Relaxed structures: Fmmm Rb2P3(111) on F-43m ZnTe(110)

2 cells of Rb2P3(111) on 4 of ZnTe(110), with [10-1] along [1-10]; the film is strained by +1.8% and −1.8% in the plane and +0.4% along its normal. The learned potential PET-MAD placed the film on the substrate, for up to three pairs of terminations. DFT then relaxed up to 6 Å on each side of the interface, with the rest of the substrate held and the rest of the film rigid, and the same atoms of each slab alone.

The interface (48 P, 32 Rb, 36 Te and 36 Zn atoms), relaxed in r2SCAN+rVV10:
152
Lattice="-8.606 0 0 -4.303 -12.1707 0 0 0 56" pbc="T T F"
Te -10.761 -7.771 7.281
Te -6.458 -7.771 7.281
Te -6.458 -1.685 7.281
Te -2.155 -1.685 7.281
Zn -8.611 -6.551 8.009
Zn -4.308 -6.551 8.009
Zn -8.611 -0.466 8.009
Zn -4.308 -0.466 8.009
Zn -10.759 -9.112 9.541
Zn -6.456 -9.112 9.541
Zn -6.456 -3.026 9.541
Zn -2.153 -3.026 9.541
Te -8.609 -10.642 9.646
Te -4.306 -10.642 9.646
Te -8.609 -4.557 9.646
Te -4.306 -4.557 9.646
Te -10.757 -7.623 11.75
Te -6.454 -7.623 11.75
Te -6.454 -1.538 11.75
Te -2.151 -1.538 11.75
Zn -8.605 -6.096 11.793
Zn -4.302 -6.096 11.793
Zn -8.605 -0.011 11.793
Zn -4.302 -0.011 11.793
Te -8.606 -10.649 13.916
Te -4.303 -10.649 13.916
Zn -10.758 -9.128 13.916
Zn -6.455 -9.128 13.916
Te -8.606 -4.564 13.916
Te -4.303 -4.564 13.916
Zn -6.455 -3.043 13.916
Zn -2.151 -3.043 13.916
Te -10.758 -7.607 16.067
Te -6.455 -7.607 16.067
Zn -8.606 -6.085 16.067
Zn -4.303 -6.085 16.067
Te -6.455 -1.521 16.067
Te -2.151 -1.521 16.067
Zn -4.303 0 16.067
Zn 0 0 16.067
Te -8.606 -10.649 18.219
Te -4.303 -10.649 18.219
Zn -10.758 -9.128 18.219
Zn -6.455 -9.128 18.219
Te -8.606 -4.564 18.219
Te -4.303 -4.564 18.219
Zn -6.455 -3.043 18.219
Zn -2.151 -3.043 18.219
Te -6.439 -7.599 20.346
Zn -8.616 -6.108 20.345
Zn -4.297 -0.016 20.334
Zn -12.885 -12.168 20.402
Te -10.773 -7.609 20.372
Zn -4.294 -6.06 20.401
Te -6.439 -1.536 20.354
Te -2.139 -1.524 20.374
Te -8.623 -10.56 22.425
Zn -6.357 -9.171 22.45
Te -8.605 -4.519 22.475
Zn -6.38 -3.084 22.48
Zn -2.214 -3.027 22.547
Te -4.253 -10.708 22.613
Zn -10.82 -9.056 22.578
Te -4.281 -4.647 22.628
Zn -4.394 -0.393 23.993
Zn -8.5 -6.529 24.07
Te -6.366 -7.788 24.638
Te -6.477 -1.685 24.668
Te -2.212 -1.52 24.694
Te -10.688 -7.642 24.797
Zn -8.582 -0.073 24.806
Zn -4.307 -6.149 24.879
Rb -8.917 -3.654 26.722
P -4.766 -5.212 26.992
Rb -8.291 -9.387 27.07
P -12.722 -12.166 27.195
Rb -4.125 -8.677 27.486
Rb -4.399 -2.071 27.521
P -10.752 -11.545 27.815
P -6.67 -5.808 27.914
P -5.898 -11.548 28.232
P -3.047 -5.292 28.298
P -7.067 -4.379 29.501
P -10.526 -10.421 29.635
P -5.627 -10.318 29.981
P -3.376 -4.06 30.055
Rb -9.498 -6.948 30.326
Rb -8.111 -1.117 30.412
P -5.398 -3.637 30.63
P -3.661 -9.858 30.728
Rb -3.688 -0.546 30.741
Rb -5.269 -6.927 30.794
Rb -5.748 -10.258 33.309
P -7.906 -7.599 33.347
Rb -7.899 -4.172 33.309
P -1.452 -1.514 33.347
Rb -10.054 -10.479 33.51
Rb -3.599 -4.394 33.51
P -9.809 -6.966 34.126
P -3.355 -0.881 34.126
P -6.063 -6.892 34.212
P -8.215 -0.807 34.212
P -7.693 -11.704 35.804
P -9.845 -5.618 35.804
P -12.559 -11.643 35.895
P -6.104 -5.557 35.895
Rb -3.697 -8.135 36.511
Rb -5.849 -2.05 36.511
P -5.853 -11.01 36.681
Rb -8.016 -8.352 36.704
P -8.004 -4.925 36.681
Rb -1.561 -2.266 36.704
Rb -8.157 -11.622 39.302
P -10.315 -8.964 39.34
Rb -10.308 -5.537 39.302
P -3.861 -2.879 39.34
Rb -12.462 -11.844 39.503
Rb -6.008 -5.758 39.503
P -3.612 -8.331 40.119
P -5.764 -2.246 40.119
P -8.472 -8.257 40.205
P -2.017 -2.171 40.205
P -3.647 -6.983 41.797
P -5.799 -0.898 41.797
P -8.513 -6.922 41.888
P -2.058 -0.837 41.888
Rb -6.106 -9.5 42.504
Rb -8.257 -3.414 42.504
Rb -10.424 -9.716 42.697
P -10.413 -6.289 42.674
Rb -3.97 -3.631 42.697
P -3.958 -0.204 42.674
P -4.153 -10.336 45.317
Rb -4.139 -6.926 45.255
P -6.305 -4.251 45.317
Rb -6.291 -0.84 45.255
Rb -8.4 -7.117 45.48
Rb -1.945 -1.031 45.48
P -6.018 -9.674 46.17
P -10.899 -9.646 46.157
P -8.17 -3.588 46.17
P -4.444 -3.561 46.157
P -10.889 -8.254 47.803
P -4.434 -2.169 47.803
P -5.996 -8.339 47.873
P -8.148 -2.254 47.873
Rb -8.525 -10.784 48.333
Rb -2.071 -4.698 48.333
Rb -4.093 -11.025 48.713
P -4.14 -7.622 48.668
Rb -6.245 -4.94 48.713
P -6.291 -1.537 48.668

The strained slab of Fmmm Rb2P3(111) alone (48 P and 32 Rb atoms), relaxed in r2SCAN+rVV10:
80
Lattice="-8.606 0 0 -4.303 -12.1707 0 0 0 34.56" pbc="T T F"
Rb -3.487 -8.923 6.619
P -5.587 -6.198 6.578
Rb -5.638 -2.837 6.622
P -7.738 -0.118 6.58
Rb -7.64 -9.176 6.941
Rb -1.185 -3.092 6.939
P -10.175 -11.626 7.436
P -3.721 -5.544 7.44
P -5.297 -11.716 7.493
P -7.448 -5.635 7.499
P -10.159 -10.269 9.12
P -7.444 -4.245 9.149
P -3.704 -4.181 9.119
P -5.292 -10.334 9.15
Rb -9.924 -6.759 9.817
Rb -3.47 -0.676 9.814
P -3.427 -9.609 9.971
Rb -5.577 -6.939 10.015
P -5.578 -3.528 9.975
Rb -7.728 -0.853 10.014
Rb -5.762 -10.245 12.587
P -7.92 -7.587 12.625
Rb -7.913 -4.16 12.587
P -1.466 -1.502 12.625
Rb -10.067 -10.467 12.788
Rb -3.613 -4.381 12.788
P -9.823 -6.954 13.405
P -3.369 -0.869 13.405
P -6.077 -6.88 13.491
P -8.228 -0.794 13.491
P -7.707 -11.691 15.082
P -9.858 -5.606 15.082
P -12.572 -11.63 15.173
P -6.118 -5.545 15.173
Rb -3.711 -8.123 15.79
Rb -5.862 -2.038 15.79
P -5.867 -10.998 15.96
Rb -8.029 -8.339 15.982
P -8.018 -4.912 15.96
Rb -1.575 -2.254 15.982
Rb -8.17 -11.61 18.58
P -10.329 -8.952 18.618
Rb -10.322 -5.525 18.58
P -3.874 -2.866 18.618
Rb -12.476 -11.832 18.781
Rb -6.021 -5.746 18.781
P -3.626 -8.319 19.397
P -5.777 -2.234 19.397
P -8.486 -8.245 19.483
P -2.031 -2.159 19.483
P -3.661 -6.971 21.075
P -5.813 -0.885 21.075
P -8.527 -6.91 21.166
P -2.072 -0.825 21.166
Rb -6.12 -9.488 21.782
Rb -8.271 -3.402 21.782
Rb -10.438 -9.704 21.975
P -10.427 -6.277 21.952
Rb -3.983 -3.619 21.975
P -3.972 -0.192 21.952
Rb -4.153 -6.914 24.533
Rb -6.304 -0.828 24.533
P -4.167 -10.324 24.595
P -6.319 -4.238 24.595
Rb -8.414 -7.104 24.759
Rb -1.959 -1.019 24.759
P -6.032 -9.662 25.448
P -10.912 -9.634 25.435
P -8.183 -3.576 25.448
P -4.458 -3.549 25.435
P -10.903 -8.242 27.082
P -4.448 -2.157 27.082
P -6.01 -8.327 27.151
P -8.161 -2.241 27.151
Rb -8.539 -10.771 27.611
Rb -2.085 -4.686 27.611
P -4.154 -7.61 27.946
P -6.305 -1.525 27.946
Rb -4.107 -11.013 27.991
Rb -6.259 -4.927 27.991
